Relaxed structures: Au5Sn with Pd on 10 of 20 Au sites

The cell and atoms relaxed within their starting symmetry. The learned potential PET-MAD chose the sites of any additives.

The crystal (Au10Pd10Sn4), relaxed in r2SCAN:
24
Lattice="7.3789 0.0259 -0.1582 0.738 7.3661 -0.1663 3.1832 2.8911 7.3353" pbc="T T T"
Pd 6.303 1.268 -0.154
Sn 7.669 3.714 -0.204
Au 2.953 4.905 -0.162
Sn 4.567 7.381 -0.212
Pd 6.644 6.025 1.025
Au 1.825 7.247 1.049
Pd 2.545 2.288 1.072
Au 5.128 3.56 1.07
Pd 5.49 8.339 2.217
Au 7.311 2.213 2.33
Pd 1.445 4.599 2.35
Au 4.002 5.9 2.32
Sn 7.712 6.956 3.416
Sn 3.606 3.22 3.511
Pd 6.19 4.541 3.509
Pd 2.862 8.212 3.499
Au 8.398 3.201 4.705
Au 5.07 6.9 4.687
Pd 2.495 5.642 4.802
Pd 5.821 1.971 4.851
Pd 8.716 7.963 5.872
Au 4.653 4.263 5.969
Au 7.294 5.491 5.95
Au 3.896 9.155 5.977
